Relaxed crystal structures

MgPo (P63/mmc), relaxed in r2SCAN:
{"group": "P6_3/mmc", "cell": {"a": 4.363, "c": 7.021}, "sites": [["Mg", "2a", 0, 0, 0], ["Po", "2c", "1/3", "2/3", 0.25]]}
